Relaxed surfaces of AuSc7Bi8Sr16O48 (P-1)

Miller indices refer to the conventional cell with roughly a = 11.6 Å, b = 11.7 Å, c = 8.2 Å, alpha = 89.9°, beta = 90.0°, gamma = 89.5°. A slab's termination, or an adsorbate's site, needn't be the most stable one. Unless it was free, the lattice is the bulk crystal's, which may come from another functional.

A (001) slab (2 Au, 16 Bi, 96 O, 14 Sc and 32 Sr atoms), relaxed in r2SCAN with the first 72 atoms held:
160
Lattice="11.6365 0 0 0.1783 11.6985 0 0 0 31.7782" pbc="T T F"
Bi 5.806 -0.001 12.122
Bi 11.624 -0.001 12.122
Sc 8.78 2.905 12.132
Sc 2.985 2.975 12.121
Bi 5.895 5.848 12.122
Bi 11.713 5.848 12.122
Sc 8.805 8.722 12.122
Sc 3.01 8.791 12.111
O 7.499 1.238 12.429
O 1.65 1.266 12.41
O 7.134 4.169 12.436
O 1.733 7.128 12.422
O 1.309 4.193 12.462
O 7.549 7.08 12.496
O 7.188 10.021 12.459
O 1.364 10.052 12.486
O 3.486 3.169 14.116
Sr 5.943 8.557 14.141
Sr 11.712 8.568 14.139
Sr 3.042 11.515 14.148
O 5.378 0.147 14.161
O 11.105 0.2 14.219
Sr 0.141 2.746 14.238
Sr 5.926 2.726 14.16
O 9.232 2.999 14.17
Sr 8.775 5.635 14.164
Sr 2.931 5.714 14.163
O 5.437 5.946 14.159
O 11.275 5.973 14.16
O 9.219 8.823 14.164
O 3.431 8.894 14.17
Sr 8.82 11.407 14.186
O 1.893 1.391 15.8
O 7.538 7.045 15.848
O 1.262 10.042 15.786
O 7.573 1.184 15.912
O 7.14 4.159 15.885
O 1.378 4.278 15.866
O 1.701 7.198 15.888
O 7.054 9.949 15.886
Bi 8.772 2.884 16.198
Bi 3.045 3 16.18
Sc 5.889 5.848 16.205
Sc 11.707 5.848 16.205
Bi 8.732 8.695 16.229
Bi 3.006 8.811 16.211
Sc 5.978 11.697 16.205
Au 11.796 11.697 16.205
O 4.724 1.747 16.523
O 10.077 4.497 16.521
O 10.399 7.418 16.543
O 4.637 7.536 16.524
O 4.204 10.511 16.497
O 10.515 1.653 16.624
O 4.239 4.65 16.561
O 9.885 10.305 16.61
Sr 2.958 0.289 18.224
O 8.347 2.802 18.24
O 2.558 2.873 18.246
O 0.502 5.722 18.25
Sr 8.846 5.981 18.247
Sr 3.002 6.061 18.245
O 2.545 8.696 18.239
Sr 11.637 8.949 18.171
Sr 5.852 8.969 18.25
O 0.673 11.496 18.19
O 6.4 11.549 18.248
Sr 8.735 0.18 18.261
Sr 0.065 3.128 18.27
Sr 5.834 3.139 18.268
O 6.341 5.75 18.251
O 8.292 8.527 18.293
O 11.04 2.382 7.699
Au 10.655 0.462 7.827
Bi 8.962 3.25 7.833
O 7.681 5.17 7.819
O 7.531 10.714 7.848
Bi 3.011 3.283 7.886
O 1.964 5.255 7.856
Bi 3.21 8.746 7.93
Bi 8.911 8.986 7.861
Sc 5.941 5.842 8.197
Sc 11.722 5.862 8.237
O 4.886 7.592 8.209
Sc 5.835 11.634 8.185
O 4.709 1.638 8.313
O 10.729 7.526 8.353
O 10.373 10.292 8.444
O 4.609 4.469 8.499
O 4.296 10.409 8.459
O 10.276 4.627 8.643
O 8.409 2.683 9.876
O 2.507 2.905 9.928
O 2.583 8.537 9.905
Sr 8.903 6.09 10.017
O 8.401 8.683 9.956
Sr 8.713 0.034 10.096
Sr 2.918 0.325 10.117
Sr 5.868 2.969 10.086
Sr 11.612 2.973 10.084
Sr 3.034 5.945 10.075
O 6.387 6.017 10.123
Sr 11.674 9.021 10.098
O 6.404 11.625 10.115
O 0.615 5.754 10.155
Sr 5.919 8.908 10.168
O 0.676 11.607 10.158
O 4.29 4.569 11.715
O 10.374 1.643 11.82
O 4.56 1.654 11.778
O 10.034 4.586 11.82
O 4.65 7.531 11.846
O 10.466 7.51 11.79
O 4.301 10.438 11.786
O 10.103 10.416 11.889
O 10.431 1.682 19.954
O 4.2 4.671 19.984
O 10.504 7.539 19.966
O 4.689 7.55 19.985
O 10.096 10.429 20.013
O 4.235 10.483 20.019
O 4.648 1.73 20.059
O 10.048 4.576 20.09
Sc 8.819 8.748 20.236
Sc 3.01 8.791 20.215
Sc 8.757 2.918 20.256
Bi 5.92 5.85 20.302
Bi 0.101 5.875 20.324
Bi 5.98 11.675 20.314
Bi 11.799 11.666 20.28
O 1.673 1.159 20.391
Sc 2.973 2.939 20.408
O 7.539 1.21 20.523
O 7.105 4.127 20.592
O 1.31 4.182 20.643
O 1.807 7.111 20.551
O 7.64 7.052 20.602
O 1.354 9.969 20.632
O 7.157 9.967 20.572
Sr 11.676 2.691 22.148
Sr 3.134 5.868 22.177
Sr 3.054 11.452 22.241
O 5.474 0.082 22.347
O 11.244 0.186 22.295
Sr 5.978 2.638 22.27
Sr 8.864 5.719 22.284
O 5.603 6.004 22.341
O 11.363 6.04 22.344
Sr 6.193 8.505 22.325
Sr 11.709 8.639 22.327
O 3.609 8.746 22.336
Sr 8.933 11.644 22.269
O 9.185 3.06 22.354
O 9.176 8.996 22.363
O 2.632 2.333 22.455
O 3.593 3.446 22.473
O 8.273 2.256 23.225
O 8.462 8.038 23.27
O 2.584 8.443 23.363
O 1.891 9.638 23.69

A (001) slab (2 Au, 16 Bi, 96 O, 14 Sc and 32 Sr atoms), relaxed in r2SCAN with the first 56 atoms held:
160
Lattice="11.6365 0 0 0.1783 11.6985 0 0 0 30.1846" pbc="T T F"
Bi 5.806 -0.001 12.202
Bi 11.624 -0.001 12.202
Sc 8.78 2.905 12.213
Sc 2.985 2.975 12.202
Bi 5.895 5.848 12.202
Bi 11.713 5.848 12.202
Sc 8.805 8.722 12.202
Sc 3.01 8.791 12.192
O 7.499 1.238 12.509
O 1.65 1.266 12.491
O 1.309 4.193 12.542
O 7.134 4.169 12.516
O 1.733 7.128 12.502
O 7.188 10.021 12.539
O 7.549 7.08 12.576
O 1.364 10.052 12.566
O 5.378 0.147 14.242
Sr 5.926 2.726 14.24
O 3.486 3.169 14.196
Sr 8.775 5.635 14.245
Sr 2.931 5.714 14.243
O 5.437 5.946 14.239
O 11.275 5.973 14.24
Sr 5.943 8.557 14.221
Sr 11.712 8.568 14.219
O 9.219 8.823 14.244
O 3.431 8.894 14.25
Sr 3.042 11.515 14.229
O 11.105 0.2 14.299
Sr 0.141 2.746 14.319
O 9.232 2.999 14.251
Sr 8.82 11.407 14.266
O 1.893 1.391 15.88
O 1.378 4.278 15.946
O 7.538 7.045 15.928
O 1.262 10.042 15.866
O 7.573 1.184 15.993
O 7.14 4.159 15.965
O 1.701 7.198 15.968
O 7.054 9.949 15.966
Bi 8.772 2.884 16.279
Bi 3.045 3 16.261
Sc 5.889 5.848 16.285
Sc 11.707 5.848 16.285
Bi 8.732 8.695 16.309
Bi 3.006 8.811 16.292
Sc 5.978 11.697 16.285
Au 11.796 11.697 16.285
O 4.724 1.747 16.604
O 10.077 4.497 16.602
O 4.239 4.65 16.642
O 10.399 7.418 16.624
O 4.637 7.536 16.605
O 4.204 10.511 16.577
O 10.515 1.653 16.704
O 9.885 10.305 16.69
O 1.286 4.183 7.829
O 1.192 9.951 7.753
O 7.19 10.054 7.833
Au 11.625 -0.001 7.87
O 1.705 1.093 7.94
O 7.15 4.23 7.91
O 7.457 1.298 7.978
O 1.717 7.165 7.975
O 7.526 7.155 7.965
Bi 2.888 2.941 8.138
Bi 8.73 2.938 8.121
Bi 2.972 8.828 8.142
Bi 8.789 8.79 8.11
Sc 5.885 0.029 8.183
Sc 0.157 5.877 8.18
Sc 5.959 5.885 8.183
O 10.395 1.538 8.411
O 4.464 1.568 8.406
O 4.298 4.491 8.417
O 10.142 4.472 8.417
O 4.547 7.437 8.422
O 10.376 7.421 8.405
O 4.37 10.365 8.425
O 10.216 10.42 8.377
Sr 5.838 3.07 10.05
Sr 2.878 0.172 10.127
Sr 8.819 0.156 10.125
Sr 11.635 3.025 10.107
O 0.487 5.713 10.129
O 6.322 5.782 10.14
Sr 3.034 6.034 10.07
Sr 8.87 5.981 10.057
O 8.47 8.784 10.147
Sr 5.895 8.928 10.054
Sr 11.689 9.001 10.059
O 6.408 11.58 10.134
O 8.425 2.838 10.154
O 2.513 2.858 10.154
O 2.594 8.783 10.164
O 0.579 11.532 10.246
O 4.612 1.678 11.844
O 4.247 4.613 11.802
O 10.485 7.501 11.836
O 10.406 1.668 11.889
O 10.05 4.6 11.893
O 4.678 7.527 11.868
O 4.314 10.454 11.905
O 10.099 10.442 11.999
Sr 11.66 8.951 18.23
Sr 8.731 0.209 18.306
Sr 2.961 0.284 18.282
O 8.353 2.815 18.315
O 2.575 2.871 18.314
Sr 0.069 3.148 18.316
Sr 5.838 3.149 18.335
O 0.5 5.739 18.346
Sr 8.838 5.981 18.303
Sr 3.017 6.064 18.324
O 2.575 8.677 18.314
Sr 5.852 8.979 18.307
O 0.676 11.494 18.26
O 6.396 11.555 18.346
O 6.317 5.74 18.367
O 8.298 8.509 18.37
O 10.484 1.717 20.049
O 10.08 10.488 20.04
O 4.654 1.726 20.092
O 4.188 4.642 20.113
O 10.011 4.638 20.102
O 4.733 7.58 20.111
O 10.556 7.575 20.093
O 4.261 10.507 20.069
Sc 2.929 2.904 20.411
Bi 5.909 5.845 20.416
Bi 0.092 5.853 20.386
Sc 8.805 8.711 20.443
Sc 3.005 8.76 20.435
Bi 5.998 11.685 20.39
Bi 11.796 11.678 20.351
Sc 8.754 2.884 20.452
O 1.703 1.182 20.581
O 7.547 1.18 20.66
O 1.248 4.131 20.672
O 7.075 4.121 20.705
O 1.82 7.037 20.672
O 1.315 9.984 20.655
O 7.147 9.973 20.727
O 7.615 7.023 20.792
Sr 5.664 2.725 22.221
Sr 11.558 2.699 22.206
Sr 3.025 5.522 22.238
Sr 5.761 8.565 22.243
Sr 11.618 8.578 22.215
Sr 3.138 11.439 22.199
Sr 8.974 11.386 22.225
Sr 8.915 5.518 22.258
O 5.431 0.145 22.434
O 11.277 0.124 22.402
O 3.287 3.06 22.393
O 9.199 3.076 22.393
O 11.38 5.974 22.441
O 3.401 9.002 22.386
O 9.276 8.975 22.391
O 5.479 5.95 22.456

A (110) slab (2 Au, 16 Bi, 96 O, 14 Sc and 32 Sr atoms), relaxed in r2SCAN with the first 72 atoms held:
160
Lattice="8.1659 0 0 -0.016 16.375 0 0 0 30.5085" pbc="T T F"
O 0.279 4.271 12.025
O 0.278 12.514 12.022
O 3.761 12.607 12.042
O 7.844 16.026 12.028
Sr 6.03 1.763 12.068
O 3.745 4.202 12.055
O 4.415 7.799 12.086
O 7.767 7.819 12.058
Sr 6.1 5.927 12.191
Sr 6.12 9.996 12.17
Sr 6.108 14.14 12.173
O 3.643 1.863 13.731
O 6.095 3.725 13.709
O 6.087 11.996 13.729
O 0.343 1.924 13.808
O 2.01 7.709 13.846
O 0.285 10.165 13.813
O 3.734 10.179 13.815
O 2.063 15.78 13.874
Bi 4.066 3.963 14.116
Sc 8.132 3.976 14.1
Sc 4.056 8.097 14.102
Bi 8.138 8.097 14.102
Bi 4.045 12.232 14.088
Sc 8.145 12.218 14.104
Au 4.048 16.285 14.102
Bi 8.13 16.285 14.102
O 6.048 0.414 14.33
O 4.377 6.015 14.39
O 7.826 6.03 14.392
O 6.101 8.485 14.359
O 7.768 14.27 14.397
O 2.024 4.199 14.475
O 2.016 12.47 14.495
O 4.468 14.332 14.473
Sr 2.003 2.055 16.032
Sr 1.991 6.198 16.034
Sr 2.011 10.267 16.013
O 0.344 8.375 16.146
O 3.696 8.396 16.118
O 4.366 11.993 16.15
Sr 2.081 14.431 16.137
O 0.267 0.168 16.177
O 4.35 3.587 16.162
O 7.833 3.681 16.182
O 7.832 11.924 16.179
Sr 6.1 5.843 16.262
Sr 6.093 10.074 16.311
O 3.655 0.252 16.442
Sr 6.078 1.787 16.434
Sr 6.113 14.11 16.354
O 6.14 7.867 17.696
O 3.735 5.982 17.804
O 0.307 6.021 17.947
O 2.002 11.775 18.036
O 0.302 14.214 17.981
O 6.084 16.037 17.957
O 2.012 3.578 18.059
Bi 4.075 8.052 18.126
O 3.706 14.205 18.094
Sc 8.134 8.081 18.192
Sc 4.055 3.981 18.259
Bi 8.138 3.981 18.259
Sc 4.047 12.168 18.259
Bi 8.13 12.168 18.259
Sc 8.125 16.256 18.325
O 4.387 10.132 18.424
Bi 4.018 16.284 18.391
O 6.098 4.384 18.459
O 7.791 10.123 18.537
O 6.091 12.562 18.482
O 7.802 1.941 18.571
O 3.703 0.191 7.701
O 0.4 0.198 7.815
Sr 1.897 14.663 7.842
O 4.387 3.936 7.895
O 7.87 3.93 7.892
O 3.771 8.284 7.948
O 4.418 11.847 7.924
O 7.867 12.015 7.896
Sr 2.019 1.981 7.955
Sr 1.976 6.38 8.024
O 0.373 8.297 7.955
Sr 2.035 10.087 8.045
Sr 5.981 13.839 8.036
Sr 6.092 2.027 8.076
Sr 6.008 5.8 8.128
Sr 6.101 10.078 8.198
O 6.128 16.033 9.215
O 3.712 14.202 9.408
O 6.105 7.81 9.583
O 0.356 14.267 9.669
Bi 4.103 16.271 9.726
O 2.009 3.59 9.777
O 0.378 6.072 9.793
O 3.684 6.064 9.791
O 2.015 11.752 9.82
Sc 8.109 16.325 9.761
Sc 4.05 3.993 9.881
Sc 8.14 8.115 9.937
Sc 4.043 12.179 9.867
O 4.457 1.969 10.049
Bi 8.142 4.03 9.965
Bi 4.085 8.101 10.025
Bi 8.15 12.22 9.958
O 2.039 0.203 10.15
O 7.745 1.977 10.167
O 6.1 4.443 10.196
O 7.765 10.171 10.235
O 6.1 12.639 10.186
O 4.438 10.144 10.289
O 2.035 8.414 10.354
O 4.455 15.943 11.69
Sr 2.042 14.425 11.763
Sr 2.001 2.056 11.877
Sr 2.024 6.115 11.919
Sr 2.014 10.332 11.98
O 2.012 8.297 18.541
O 4.379 1.97 18.707
O 1.983 0.078 18.858
Sr 2.058 6.206 20.107
O 4.408 7.733 20.09
Sr 2.017 10.144 20.24
O 0.279 4.27 20.343
O 3.765 4.367 20.318
O 7.887 7.777 20.31
O 3.722 12.302 20.341
O 0.263 12.402 20.35
Sr 2.017 14.285 20.335
O 7.743 15.994 20.343
Sr 2.031 2.077 20.351
Sr 6.011 9.944 20.434
O 4.395 15.999 20.432
Sr 6.107 1.83 20.536
Sr 6.089 5.967 20.489
Sr 6.077 14.1 20.537
O 2.102 7.844 22.041
O 3.846 10.015 22.024
O 0.113 10.078 22.03
O 0.111 1.954 22.087
O 3.921 1.985 22.105
O 6.09 3.875 22.076
O 6.068 11.976 22.098
O 1.998 16.151 22.153
Sc 0.045 4.043 22.309
Bi 4.023 4.065 22.337
Sc 0.021 12.173 22.313
Bi 8.102 16.248 22.347
Bi 8.119 8.034 22.35
Bi 4.001 12.142 22.369
Sc 4.082 16.239 22.374
O 4.222 14.189 22.491
O 7.94 14.195 22.515
O 7.794 6.036 22.617
O 4.563 6.118 22.646
Au 4.065 8.065 22.559
O 6.035 8.549 22.588
O 6.11 0.168 22.697
O 2.019 4.209 22.683
O 1.996 12.243 22.727

A (100) slab (1 Au, 8 Bi, 48 O, 7 Sc and 16 Sr atoms), relaxed in r2SCAN with the first 32 atoms held:
80
Lattice="8.1659 0 0 0.0017 11.6998 0 0 0 26.7573" pbc="T T F"
O 6.096 2.786 11.465
O 6.104 8.609 11.567
Bi 4.068 2.665 11.921
Sc 8.134 2.685 11.919
Sr 2.02 5.763 11.89
Sr 2.006 11.661 11.913
Sr 6.102 5.415 11.962
Bi 4.038 8.475 12.049
Sc 8.145 8.502 11.982
Sr 6.081 11.187 12.006
O 2.025 2.576 12.341
O 1.972 8.299 12.484
O 4.352 0.946 13.093
O 7.835 0.998 13.174
O 4.417 6.806 13.218
O 7.769 6.84 13.213
O 4.379 3.914 13.572
O 7.828 3.923 13.583
O 7.806 9.776 13.619
O 4.378 9.702 13.747
O 2.012 5.493 14.392
O 2.015 11.292 14.421
Sr 6.102 2.463 14.767
Sc 4.057 5.584 14.848
Bi 8.14 5.584 14.848
Sr 6.121 8.293 14.838
Sc 4.058 11.434 14.848
Bi 8.141 11.434 14.848
Sr 1.993 2.875 14.859
Sr 2.012 8.705 14.93
O 6.102 5.675 15.305
O 6.101 11.575 15.276
O 8.081 3.813 8.006
O 8.016 9.655 8.025
O 4.128 3.763 8.099
O 4.224 9.789 8.083
Sr 2.102 2.581 8.531
O 2.057 11.587 8.499
O 2.025 5.917 8.629
Sr 6.037 2.615 8.94
Sr 2.169 8.699 9.024
Au 4.061 11.512 8.987
Sc 4.012 5.384 9.068
Bi 0.039 5.514 9.085
O 6.119 5.884 9.148
Sr 6.017 8.479 9.111
Bi 0.021 11.32 9.109
O 6.057 0.024 9.417
O 0.227 1.46 10.06
O 3.676 1.529 10.15
O 0.198 7.316 10.183
O 3.829 7.278 10.302
O 0.191 4.454 10.834
O 3.843 4.452 10.845
O 0.266 10.267 10.837
O 3.673 10.151 10.975
O 0.223 1.53 15.912
O 3.801 1.515 15.898
O 3.801 7.325 15.972
O 0.22 7.361 15.953
O 0.264 4.336 16.495
O 0.226 10.199 16.521
O 3.83 4.334 16.62
O 3.851 10.197 16.675
O 6.086 2.893 17.605
O 6.092 8.725 17.645
Sc 0.008 2.389 17.709
Bi 4.003 2.512 17.668
Sc 0.008 8.222 17.747
Bi 4.007 8.363 17.715
Sr 6.127 5.456 17.786
Sr 6.139 11.3 17.771
Sr 1.956 5.49 18.005
Sr 1.945 11.338 18.023
O 2.015 2.902 18.187
O 2.008 8.755 18.201
O 8.06 0.748 18.624
O 8.066 6.572 18.646
O 4.126 0.816 18.731
O 4.125 6.666 18.783

A (1-10) slab (2 Au, 16 Bi, 96 O, 14 Sc and 32 Sr atoms), relaxed in r2SCAN with the first 76 atoms held:
160
Lattice="8.1659 0 0 0.0194 16.6266 0 0 0 31.6586" pbc="T T F"
O 6.114 0.414 11.903
O 7.869 6.257 11.927
O 4.403 6.287 11.996
O 6.124 8.707 11.986
Bi 4.085 0.008 12.143
Sc 8.151 0.024 12.156
Sc 4.084 4.179 12.183
Bi 8.167 4.179 12.183
Sc 0.016 8.334 12.211
Bi 4.082 8.35 12.224
Sc 4.094 12.492 12.183
Bi 8.176 12.492 12.183
O 0.298 2.101 12.44
O 3.764 2.071 12.37
O 2.063 16.277 12.381
O 2.054 7.944 12.464
O 0.315 10.417 12.495
O 6.128 3.958 12.578
O 3.798 10.398 12.589
O 6.136 12.294 12.587
Sr 6.139 14.499 14.035
Sr 6.12 1.944 14.097
Sr 6.15 6.094 14.114
Sr 6.145 10.276 14.122
O 3.743 4.355 14.219
O 0.339 4.468 14.227
O 0.346 12.816 14.222
O 3.773 12.958 14.182
O 4.416 16.372 14.197
O 7.865 16.37 14.211
Sr 2.037 2.242 14.289
O 4.505 7.976 14.326
O 7.805 8.052 14.264
Sr 2.118 6.313 14.435
Sr 2.07 10.679 14.387
Sr 2.03 14.729 14.388
O 2.1 8.583 15.771
O 2.03 0.299 15.887
O 4.493 10.695 15.922
O 4.434 2.059 15.968
O 7.786 2.087 15.988
O 6.121 4.502 16.05
O 7.882 10.431 16.007
O 6.179 13.076 16.066
Sc 4.075 0.044 16.277
Bi 8.158 0.044 16.277
Bi 4.055 4.069 16.3
Sc 8.162 4.135 16.271
Au 4.085 8.358 16.277
Bi 8.168 8.358 16.277
Bi 4.114 12.647 16.254
Sc 8.173 12.581 16.283
O 1.99 3.639 16.488
O 0.288 6.285 16.547
O 2.048 12.213 16.504
O 3.676 6.02 16.632
O 0.383 14.629 16.566
O 3.735 14.657 16.586
O 6.14 16.417 16.667
O 6.07 8.132 16.783
Sr 6.052 10.402 18.119
Sr 6.139 1.987 18.166
Sr 6.099 6.036 18.167
O 3.664 8.739 18.228
O 0.304 0.345 18.343
O 7.824 3.9 18.332
O 0.364 8.663 18.29
O 7.83 12.248 18.327
O 4.426 12.361 18.335
Sr 6.132 14.473 18.265
O 3.753 0.343 18.357
O 4.396 3.757 18.372
Sr 2.024 6.44 18.432
Sr 2.02 10.621 18.44
Sr 2.03 2.217 18.519
Sr 2.049 14.772 18.457
O 6.101 16.462 7.328
Bi 8.108 0.013 7.839
O 6.18 4.493 7.775
O 2.088 8.393 7.829
O 6.172 12.7 7.849
O 4.247 10.409 8.025
O 8.111 10.398 8.032
Sc 0.008 4.153 8.136
O 8.08 2.214 8.152
Bi 4.187 4.205 8.188
Bi 0.072 8.353 8.151
Sc 4.051 8.358 8.183
Sc 0.022 12.503 8.161
Bi 4.178 12.463 8.174
O 2.125 4.068 8.388
O 0.142 6.294 8.37
O 4.012 6.282 8.442
O 6.156 8.244 8.393
O 2.128 12.471 8.403
O 0.116 14.454 8.454
Au 4.511 16.61 8.498
O 4.342 1.986 8.573
O 4.101 14.619 8.659
Sr 6.167 10.304 9.938
O 0.068 0.191 10.011
Sr 6.163 6.212 10.002
Sr 6.268 14.37 10.019
O 3.268 0.116 10.087
Sr 6.317 2.148 10.065
Sr 1.959 2.191 10.12
O 7.863 4.063 10.129
Sr 2.047 6.364 10.137
Sr 2.04 10.506 10.118
O 7.863 12.173 10.138
Sr 1.967 14.63 10.143
O 4.576 4.1 10.19
O 0.336 8.564 10.188
O 3.787 8.599 10.166
O 4.486 12.187 10.185
O 2.041 4.366 11.75
O 2.052 12.658 11.757
O 4.478 14.597 11.86
O 7.897 14.557 11.931
O 2.007 4.496 20.039
O 6.105 8.817 20.05
O 4.413 6.307 20.073
O 7.784 6.279 20.09
O 2.017 12.803 20.055
O 6.127 0.463 20.172
O 4.429 14.631 20.166
O 7.792 14.616 20.217
Sc 0.013 0.064 20.347
Bi 4.082 8.374 20.337
Bi 4.065 0.089 20.425
Bi 8.122 4.208 20.386
Sc 8.158 8.346 20.408
Bi 8.129 12.524 20.401
Sc 4.097 12.554 20.41
Sc 4.074 4.169 20.481
O 2.046 7.958 20.537
O 3.715 10.45 20.53
O 2.036 16.256 20.593
O 0.301 2.121 20.654
O 3.657 2.119 20.728
O 0.319 10.456 20.653
O 6.115 12.255 20.847
O 6.112 3.926 20.852
Sr 6.118 6.26 22.147
Sr 6.217 10.098 22.174
Sr 6.032 14.507 22.195
Sr 6.294 1.815 22.292
Sr 2.053 6.228 22.279
O 7.756 8.163 22.348
Sr 2.123 10.857 22.316
Sr 2.058 14.571 22.345
O 0.289 4.485 22.431
O 3.692 4.501 22.422
O 4.392 8.235 22.386
O 3.714 12.762 22.409
Sr 1.967 2.475 22.479
O 0.338 12.741 22.454
O 7.884 16.382 22.468
O 4.425 16.451 22.457
O 0.171 0.862 23.348

A (11-1) slab (2 Au, 16 Bi, 96 O, 14 Sc and 32 Sr atoms), relaxed in r2SCAN with the first 64 atoms held:
160
Lattice="14.2056 0 0 4.829 13.4246 0 0 0 26.7424" pbc="T T F"
O 8.266 3.305 11.473
O 17.758 10.007 11.495
Sr 5.938 1.865 11.739
Sr 3.598 5.173 11.828
Sr 15.453 8.455 11.842
Au 2.342 1.641 11.933
Bi 9.445 1.641 11.933
Sc 7.136 5.029 11.886
Bi 14.215 4.955 11.938
O 12.7 6.4 11.906
Bi 4.756 8.353 11.933
Sc 11.859 8.353 11.933
Bi 9.504 11.751 11.928
Sr 13.004 11.905 11.878
O 7.832 13.144 11.894
O 1.681 3.562 11.972
Sr 10.714 4.801 11.988
Sr 8.265 8.251 12.024
O 11.019 10.306 11.959
Sr 5.915 11.533 12.037
Sc 16.583 11.677 11.98
Sr 12.951 1.416 12.127
O 5.96 6.699 12.37
O 15.453 13.4 12.392
O 8.693 5.858 12.962
O 8.25 10.583 13.142
O 7.883 0.915 13.17
O 3.903 2.118 13.19
O 13.07 3.697 13.169
O 3.229 7.584 13.177
O 13.405 8.961 13.213
O 18.095 12.468 13.179
O 10.267 2.709 13.529
O 5.569 9.404 13.544
O 6.21 4.032 13.599
O 15.041 5.823 13.647
O 10.714 7.918 13.601
O 15.77 10.75 13.681
O 10.293 12.595 13.661
O 1.011 1.129 13.862
O 3.494 4.907 14.381
O 13.006 11.68 14.42
Bi 9.519 6.664 14.737
O 7.974 8.121 14.721
Sr 10.67 10.172 14.729
Sr 3.342 0.081 14.763
Bi 4.684 3.281 14.847
Sc 11.787 3.281 14.847
Sr 15.371 3.438 14.754
O 11.09 5.236 14.756
Sr 13.001 6.836 14.761
Sc 7.098 9.994 14.847
Bi 14.201 9.994 14.847
Sc 11.834 13.367 14.841
O 12.484 1.327 14.939
Sr 8.202 3.125 14.941
Sr 6.026 6.482 14.932
Sc 16.568 6.62 14.854
Sr 15.401 13.151 14.934
Sr 17.732 9.815 14.965
O 6.223 11.866 14.974
Bi 18.884 13.324 14.958
O 5.874 1.656 15.314
O 15.396 8.307 15.274
O 6.292 4.529 7.752
O 1.443 0.895 7.91
O 11.01 7.633 7.94
O 15.611 11.179 7.967
O 10.238 2.343 8.112
O 14.968 5.631 8.128
O 5.495 9.078 8.118
O 10.272 12.382 8.11
O 12.879 1.541 8.638
O 8.28 8.395 8.704
Bi 4.971 3.504 8.845
O 3.531 5.046 8.842
Sr 5.861 6.8 8.787
Sr 10.641 0.104 8.865
Sr 1.267 3.334 8.899
Sr 8.315 3.411 8.926
Sr 10.65 10.056 8.937
O 6.342 1.867 9.028
Sc 16.344 6.537 9.03
Sr 17.746 10.07 8.99
O 12.782 11.494 9.045
Sr 8.274 13.248 9.036
Sc 11.64 13.282 9.036
Bi 0.063 0.111 9.109
Sc 11.651 3.142 9.087
Sr 12.969 6.485 9.092
Bi 9.581 6.829 9.089
O 15.691 8.526 9.122
Sc 6.915 9.879 9.082
Bi 14.335 10.132 9.114
O 10.678 5.027 9.304
O 5.973 11.763 9.335
O 3.52 2.267 9.451
O 7.957 5.883 10.015
O 12.999 8.84 10.087
O 13.373 4.126 10.202
O 8.636 10.912 10.217
O 17.535 12.601 10.16
O 8.646 0.584 10.31
O 3.928 7.387 10.294
O 5.604 4.182 10.716
O 0.761 1.132 10.792
O 10.318 7.66 10.788
O 10.751 13.009 10.847
O 11.049 2.44 10.859
O 15.567 6.133 10.874
O 6.322 9.212 10.863
O 15.047 10.852 10.889
O 8.322 5.426 15.773
O 3.111 2.429 15.926
O 3.9 7.449 15.943
O 12.611 9.165 15.897
O 8.526 0.76 15.975
O 13.345 3.933 15.996
O 8.657 10.625 16.011
O 17.603 12.076 15.978
O 14.984 10.988 16.523
O 5.366 4.367 16.566
O 10.332 7.477 16.577
O 10.52 2.823 16.666
O 15.667 5.746 16.717
O 5.952 9.43 16.733
O 10.949 12.494 16.696
O 0.745 0.708 16.751
O 13.003 6.621 17.469
O 8.254 13.274 17.479
O 7.763 3.117 17.6
Sr 10.497 5.126 17.619
O 6.267 6.855 17.596
Bi 9.255 1.527 17.723
Sc 2.444 1.723 17.706
Bi 14.019 4.806 17.689
Bi 4.594 8.177 17.716
Sr 8.281 8.267 17.745
Sc 12.033 8.481 17.687
O 17.431 9.764 17.703
Bi 9.364 11.511 17.693
O 10.783 0.134 17.791
Au 6.996 4.983 17.796
Sr 15.384 8.223 17.81
Sr 5.955 11.807 17.756
Sc 16.779 11.769 17.777
Sr 5.814 1.529 17.864
Sr 12.923 1.562 17.892
Sr 13.002 11.548 17.957
Sr 3.443 4.744 18.104
O 10.775 10.068 18.133
O 15.397 3.334 18.169
O 13.465 9.289 18.645
O 3.854 2.483 18.726
O 8.477 5.824 18.748
O 18.134 12.636 18.725
O 12.538 4 18.783
O 7.952 10.644 18.825
O 7.979 0.504 18.89
O 3.396 7.115 18.915
